Relaxed surfaces of LaNiZn (Pnma)

Miller indices refer to the conventional cell with roughly a = 7.3 Å, b = 4.2 Å, c = 7.9 Å. A slab's termination, or an adsorbate's site, needn't be the most stable one. Unless it was free, the lattice is the bulk crystal's, which may come from another functional.

A (101) slab with H added as an adsorbate (1 H, 16 La, 16 Ni and 16 Zn atoms), relaxed in RPBE with the first 28 atoms held:
49
Lattice="8.3792 0 0 0 10.9504 0 0 0 24.9211" pbc="T T F"
La 3.142 10.304 6.614
La 7.332 10.304 6.614
Ni 1.047 8.186 6.886
Ni 5.237 8.186 6.886
La 1.047 5.251 7.049
La 5.237 5.251 7.049
Zn 3.142 2.767 7.452
Zn 7.332 2.767 7.452
Ni 1.047 1.185 7.854
Ni 5.237 1.185 7.854
Zn 3.142 7.505 8.062
Zn 7.332 7.505 8.062
Zn 1.047 9.623 8.916
Zn 5.237 9.623 8.916
Ni 3.142 4.987 9.131
Ni 7.332 4.987 9.131
Zn 1.047 3.399 9.563
Zn 5.237 3.399 9.563
La 3.142 0.97 9.954
La 7.332 0.97 9.954
La 1.047 6.86 10.435
La 5.237 6.86 10.435
Ni 3.142 8.964 10.424
Ni 7.332 8.964 10.424
Ni 1.047 1.986 11.997
Ni 5.237 1.986 11.997
La 3.142 4.09 11.987
La 7.332 4.09 11.987
La 1.052 9.951 12.428
La 5.232 9.951 12.428
Zn 3.143 7.533 12.86
Zn 7.332 7.522 12.891
Zn 7.332 1.223 13.411
Zn 3.142 1.291 13.444
Ni 1.056 6.035 13.498
Ni 5.229 6.035 13.497
Zn 1.108 3.49 14.352
Zn 5.177 3.49 14.351
Ni 7.332 9.74 14.523
Ni 3.143 9.756 14.547
Zn 1.025 8.235 15.001
Zn 5.26 8.234 15
Ni 7.332 2.725 15.35
La 3.143 5.739 15.431
La 7.332 5.651 15.44
Ni 3.142 2.681 15.604
La 1.098 0.683 15.793
La 5.186 0.683 15.793
H 3.142 1.839 16.972

A (101) slab with H added as an adsorbate (1 H, 16 La, 16 Ni and 16 Zn atoms), relaxed in RPBE with the first 28 atoms held:
49
Lattice="8.3792 0 0 0 10.9504 0 0 0 24.9211" pbc="T T F"
La 3.142 10.304 6.614
La 7.332 10.304 6.614
Ni 1.047 8.186 6.886
Ni 5.237 8.186 6.886
La 1.047 5.251 7.049
La 5.237 5.251 7.049
Zn 3.142 2.767 7.452
Zn 7.332 2.767 7.452
Ni 1.047 1.185 7.854
Ni 5.237 1.185 7.854
Zn 3.142 7.505 8.062
Zn 7.332 7.505 8.062
Zn 1.047 9.623 8.916
Zn 5.237 9.623 8.916
Ni 3.142 4.987 9.131
Ni 7.332 4.987 9.131
Zn 1.047 3.399 9.563
Zn 5.237 3.399 9.563
La 3.142 0.97 9.954
La 7.332 0.97 9.954
La 1.047 6.86 10.435
La 5.237 6.86 10.435
Ni 3.142 8.964 10.424
Ni 7.332 8.964 10.424
Ni 1.047 1.986 11.997
Ni 5.237 1.986 11.997
La 3.142 4.09 11.987
La 7.332 4.09 11.987
La 1.052 9.94 12.421
La 5.232 9.94 12.421
Zn 7.332 7.493 12.924
Zn 3.142 7.568 12.937
Zn 3.142 1.251 13.435
Zn 7.332 1.253 13.458
Ni 1.043 5.944 13.505
Ni 5.242 5.944 13.505
Zn 1.055 3.398 14.348
Zn 5.23 3.398 14.348
Ni 7.332 9.755 14.54
Ni 3.142 9.605 14.779
Zn 0.98 8.129 14.925
Zn 5.305 8.129 14.925
La 3.142 5.665 15.439
Ni 3.142 2.688 15.488
Ni 7.332 2.745 15.489
La 7.332 5.557 15.489
La 1.111 0.56 15.799
La 5.174 0.56 15.799
H 3.142 10.183 16.313

A (101) slab with N added as an adsorbate (16 La, 1 N, 16 Ni and 16 Zn atoms), relaxed in RPBE with the first 28 atoms held:
49
Lattice="8.3792 0 0 0 10.9504 0 0 0 24.9211" pbc="T T F"
La 3.142 10.304 6.614
La 7.332 10.304 6.614
Ni 1.047 8.186 6.886
Ni 5.237 8.186 6.886
La 1.047 5.251 7.049
La 5.237 5.251 7.049
Zn 3.142 2.767 7.452
Zn 7.332 2.767 7.452
Ni 1.047 1.185 7.854
Ni 5.237 1.185 7.854
Zn 3.142 7.505 8.062
Zn 7.332 7.505 8.062
Zn 1.047 9.623 8.916
Zn 5.237 9.623 8.916
Ni 3.142 4.987 9.131
Ni 7.332 4.987 9.131
Zn 1.047 3.399 9.563
Zn 5.237 3.399 9.563
La 3.142 0.97 9.954
La 7.332 0.97 9.954
La 1.047 6.86 10.435
La 5.237 6.86 10.435
Ni 3.142 8.964 10.424
Ni 7.332 8.964 10.424
Ni 1.047 1.986 11.997
Ni 5.237 1.986 11.997
La 3.142 4.09 11.987
La 7.332 4.09 11.987
La 1.053 9.951 12.454
La 5.231 9.951 12.454
Zn 3.142 7.504 12.841
Zn 7.332 7.514 12.89
Zn 7.332 1.225 13.501
Zn 3.142 1.268 13.465
Ni 1.033 6.018 13.459
Ni 5.251 6.018 13.459
Zn 1.083 3.445 14.315
Zn 5.201 3.445 14.315
Ni 3.142 9.595 14.466
Ni 7.332 9.682 14.479
Zn 1.01 8.174 14.972
Zn 5.275 8.174 14.972
Ni 7.332 2.813 15.374
La 3.142 5.697 15.427
Ni 3.142 2.865 15.466
La 7.332 5.59 15.459
La 1.197 0.614 16.056
La 5.088 0.614 16.056
N 3.142 1.447 16.675

A (101) slab with N added as an adsorbate (16 La, 1 N, 16 Ni and 16 Zn atoms), relaxed in RPBE with the first 28 atoms held:
49
Lattice="8.3792 0 0 0 10.9504 0 0 0 24.9211" pbc="T T F"
La 3.142 10.304 6.614
La 7.332 10.304 6.614
Ni 1.047 8.186 6.886
Ni 5.237 8.186 6.886
La 1.047 5.251 7.049
La 5.237 5.251 7.049
Zn 3.142 2.767 7.452
Zn 7.332 2.767 7.452
Ni 1.047 1.185 7.854
Ni 5.237 1.185 7.854
Zn 3.142 7.505 8.062
Zn 7.332 7.505 8.062
Zn 1.047 9.623 8.916
Zn 5.237 9.623 8.916
Ni 3.142 4.987 9.131
Ni 7.332 4.987 9.131
Zn 1.047 3.399 9.563
Zn 5.237 3.399 9.563
La 3.142 0.97 9.954
La 7.332 0.97 9.954
La 1.047 6.86 10.435
La 5.237 6.86 10.435
Ni 3.142 8.964 10.424
Ni 7.332 8.964 10.424
Ni 1.047 1.986 11.997
Ni 5.237 1.986 11.997
La 3.142 4.09 11.987
La 7.332 4.09 11.987
La 5.237 9.929 12.359
La 1.047 9.842 12.468
Zn 3.165 7.495 12.917
Zn 7.309 7.495 12.917
Zn 3.13 1.193 13.335
Zn 7.344 1.193 13.335
Ni 1.047 6.038 13.277
Ni 5.237 6.027 13.419
Zn 1.047 3.597 14.31
Zn 5.237 3.622 14.397
Ni 3.139 9.756 14.53
Ni 7.335 9.756 14.53
Zn 5.237 8.227 14.944
Ni 3.136 2.704 15.295
Ni 7.338 2.704 15.295
Zn 1.047 8.396 15.266
La 5.237 0.676 15.668
La 1.047 0.803 15.722
La 2.993 5.833 15.714
La 7.482 5.833 15.714
N 1.047 6.67 16.262

A (101) slab (16 La, 16 Ni and 16 Zn atoms), relaxed in RPBE with the first 28 atoms held:
48
Lattice="8.3792 0 0 0 10.9504 0 0 0 24.9211" pbc="T T F"
La 3.142 10.304 6.614
La 7.332 10.304 6.614
Ni 1.047 8.186 6.886
Ni 5.237 8.186 6.886
La 1.047 5.251 7.049
La 5.237 5.251 7.049
Zn 3.142 2.767 7.452
Zn 7.332 2.767 7.452
Ni 1.047 1.185 7.854
Ni 5.237 1.185 7.854
Zn 3.142 7.505 8.062
Zn 7.332 7.505 8.062
Zn 1.047 9.623 8.916
Zn 5.237 9.623 8.916
Ni 3.142 4.987 9.131
Ni 7.332 4.987 9.131
Zn 1.047 3.399 9.563
Zn 5.237 3.399 9.563
La 3.142 0.97 9.954
La 7.332 0.97 9.954
La 1.047 6.86 10.435
La 5.237 6.86 10.435
Ni 3.142 8.964 10.424
Ni 7.332 8.964 10.424
Ni 1.047 1.986 11.997
Ni 5.237 1.986 11.997
La 3.142 4.09 11.987
La 7.332 4.09 11.987
La 1.047 9.946 12.418
La 5.237 9.946 12.418
Zn 3.142 7.513 12.9
Zn 7.332 7.513 12.9
Zn 3.142 1.247 13.419
Zn 7.332 1.248 13.42
Ni 1.047 5.984 13.504
Ni 5.237 5.984 13.504
Zn 1.047 3.441 14.358
Zn 5.237 3.441 14.358
Ni 3.142 9.748 14.541
Ni 7.332 9.75 14.541
Zn 1.047 8.183 14.97
Zn 5.237 8.183 14.97
Ni 3.142 2.681 15.467
Ni 7.332 2.682 15.468
La 3.142 5.654 15.459
La 7.332 5.653 15.459
La 1.048 0.62 15.763
La 5.237 0.62 15.763
